Relaxed crystal structures

Ag3VTe4 (P-43m), relaxed in r2SCAN:
{"group": "P-43m", "cell": {"a": 6.403}, "sites": [["Ag", "3c", 0, 0.5, 0.5], ["V", "1b", 0.5, 0.5, 0.5], ["Te", "4e", 0.2644, 0.2644, 0.2644]]}

Cu3TaS4 (P-43m), relaxed in r2SCAN:
{"group": "P-43m", "cell": {"a": 5.493}, "sites": [["Cu", "3c", 0, 0.5, 0.5], ["Ta", "1b", 0.5, 0.5, 0.5], ["S", "4e", 0.2576, 0.2576, 0.2576]]}

Ag3TaS4 (I-43m), relaxed in r2SCAN:
{"group": "I-43m", "cell": {"a": 6.817}, "sites": [["Ag", "6b", 0, 0.5, 0.5], ["Ta", "2a", 0, 0, 0], ["S", "8c", 0.1941, 0.1941, 0.1941]]}

Cu3NbS4 (P-43m), relaxed in r2SCAN:
{"group": "P-43m", "cell": {"a": 5.485}, "sites": [["Cu", "3c", 0, 0.5, 0.5], ["Nb", "1b", 0.5, 0.5, 0.5], ["S", "4e", 0.2568, 0.2568, 0.2568]]}

Cu3TaS4 (P-43m), relaxed in r2SCAN:
{"group": "P-43m", "cell": {"a": 5.304}, "sites": [["Cu", "3c", 0, 0.5, 0.5], ["Ta", "1a", 0, 0, 0], ["S", "4e", 0.2514, 0.2514, 0.2514]]}

Au3TaS4 (P-43m), relaxed in r2SCAN:
{"group": "P-43m", "cell": {"a": 5.936}, "sites": [["Au", "3c", 0, 0.5, 0.5], ["Ta", "1b", 0.5, 0.5, 0.5], ["S", "4e", 0.271, 0.271, 0.271]]}
